Relaxed surfaces of Ba4LaO5 (I4)

Miller indices refer to the conventional cell with roughly a = 8.7 Å, c = 5.5 Å. A slab's termination, or an adsorbate's site, needn't be the most stable one. Unless it was free, the lattice is the bulk crystal's, which may come from another functional.

A (112) slab (20 Ba, 5 La and 25 O atoms), relaxed in r2SCAN with the first 18 atoms held:
50
Lattice="6.6797 0 0 0 12.1937 0 0 0 28.1636" pbc="T T F"
La 6.656 6.097 11.94
O 0.999 8.314 12.333
Ba 1.114 2.444 12.381
O 2.024 5.003 12.791
Ba 2.233 10.975 12.882
Ba 3.336 7.316 13.375
O 3.542 1.094 13.471
Ba 4.454 3.653 13.876
O 4.567 9.977 13.929
O 5.635 6.097 14.222
La 5.541 0 14.431
O 6.564 2.217 14.823
Ba 0 8.541 14.872
O 0.909 11.1 15.282
Ba 1.118 4.878 15.372
Ba 2.221 1.219 15.866
O 2.427 7.191 15.962
Ba 3.339 9.749 16.367
Ba 5.43 11.355 7.18
Ba 5.976 7.403 8.346
O 6.082 1.023 8.618
Ba 0.308 3.456 8.648
O 0.03 9.969 8.961
La 1.271 12.145 9.542
O 0.905 6.093 9.74
Ba 2.295 8.568 9.793
O 2.046 2.208 10.006
Ba 3.327 4.93 10.322
O 3.15 11.011 10.497
Ba 4.513 1.254 10.712
O 4.627 7.238 10.793
Ba 5.53 9.788 11.322
O 5.599 3.804 11.366
O 0.129 12.181 11.665
O 3.394 3.845 16.463
O 4.537 12.185 16.504
La 4.421 6.054 16.969
O 5.425 8.273 17.307
Ba 5.627 2.405 17.596
O 6.541 4.978 17.579
Ba 6.57 10.977 18.031
O 1.255 1.055 18.264
Ba 0.989 7.268 18.412
O 2.139 9.738 18.681
O 3.247 6.166 18.889
Ba 2.288 3.719 19.02
O 3.948 1.968 19.393
La 3.047 12.176 19.521
O 4.759 10.821 19.725
Ba 4.027 8.513 19.98

A (211) slab (16 Ba, 4 La and 20 O atoms), relaxed in r2SCAN with the first 15 atoms held:
40
Lattice="6.6797 0 0 3.3351 9.6441 0 0 0 28.3995" pbc="T T F"
O 3.452 5.965 12.487
O 6.474 7.723 12.472
O 3.405 9.523 12.529
O 3.542 1.919 12.781
O 6.564 3.676 12.766
Ba 2.233 0 14.201
La 5.541 1.971 14.236
Ba 2.221 3.854 14.199
Ba 5.564 5.788 14.195
Ba 8.904 7.71 14.204
O 4.567 0.181 15.636
O 0.909 1.939 15.622
O 4.52 3.739 15.678
O 7.992 5.779 15.93
O 4.335 7.536 15.916
Ba 3.306 5.808 7.876
Ba 4.051 9.638 7.898
La 6.638 3.811 8.161
O 6.113 1.941 9.261
O 1.842 4.2 9.309
O 5.44 5.335 9.32
O 2.793 7.758 9.451
O 5.418 9.524 9.871
Ba 4.531 0.044 10.628
Ba 7.771 5.961 10.994
Ba 1.237 1.979 11.14
Ba 4.402 3.83 11.117
La 4.459 7.8 11.148
La 3.34 5.784 17.346
Ba 6.555 0.102 17.526
Ba 3.232 1.716 17.492
Ba 6.749 3.849 17.584
Ba 6.731 7.557 17.702
O 2.524 3.918 18.552
O 9.182 7.524 18.643
O 5.311 2.181 18.814
O 5.349 9.298 18.83
O 5.142 5.762 18.971
Ba 4.235 3.708 20.334
Ba 4.24 7.798 20.381

A (110) slab (12 Ba, 3 La and 15 O atoms), relaxed in r2SCAN:
30
Lattice="5.4579 0 0 2.7289 6.0969 0 0 0 32.8823" pbc="T T F"
Ba 2.77 4.63 7.874
O 5.251 4.825 8.418
Ba 5.492 2.414 9.116
O 2.743 2.386 9.395
O 7.984 6.01 10.157
La 2.798 0.005 10.267
O 5.493 3.84 11.443
Ba 2.748 3.677 11.625
O 2.722 1.089 12.574
Ba 5.462 1.209 12.795
Ba 5.464 4.877 13.998
O 2.735 5.012 14.233
Ba 2.734 2.441 15.24
O 5.467 2.204 15.301
La 0.062 0 16.441
O 2.588 0 16.441
Ba 5.463 3.656 17.643
O 2.738 3.893 17.581
O 5.464 1.085 18.649
Ba 2.735 1.22 18.885
Ba 2.733 4.888 20.088
O 5.451 5.008 20.308
Ba 5.477 2.42 21.258
O 2.764 2.257 21.44
La 5.527 6.092 22.615
O 5.255 0.087 22.725
O 5.472 3.711 23.487
Ba 2.763 3.683 23.766
O 2.522 1.272 24.465
Ba 5.499 1.467 25.008
